Relaxed crystal structures

Ti3Al4 (P-6m2), relaxed in r2SCAN:
{"group": "P-6m2", "cell": {"a": 5.062, "c": 5.062}, "sites": [["Ti", "2g", 0, 0, 0.2652], ["Ti", "1d", "1/3", "2/3", 0.5], ["Al", "1f", "2/3", "1/3", 0.5], ["Al", "3j", 0.4979, 0.5021, 0]]}

Ti5Al2 (Cmmm), relaxed in r2SCAN:
{"group": "Cmmm", "cell": {"a": 5.232, "b": 9.193, "c": 4.91}, "sites": [["Ti", "4k", 0, 0, 0.266], ["Ti", "4j", 0, 0.3367, 0.5], ["Ti", "2b", 0.5, 0, 0], ["Al", "4e", 0.25, 0.25, 0]]}
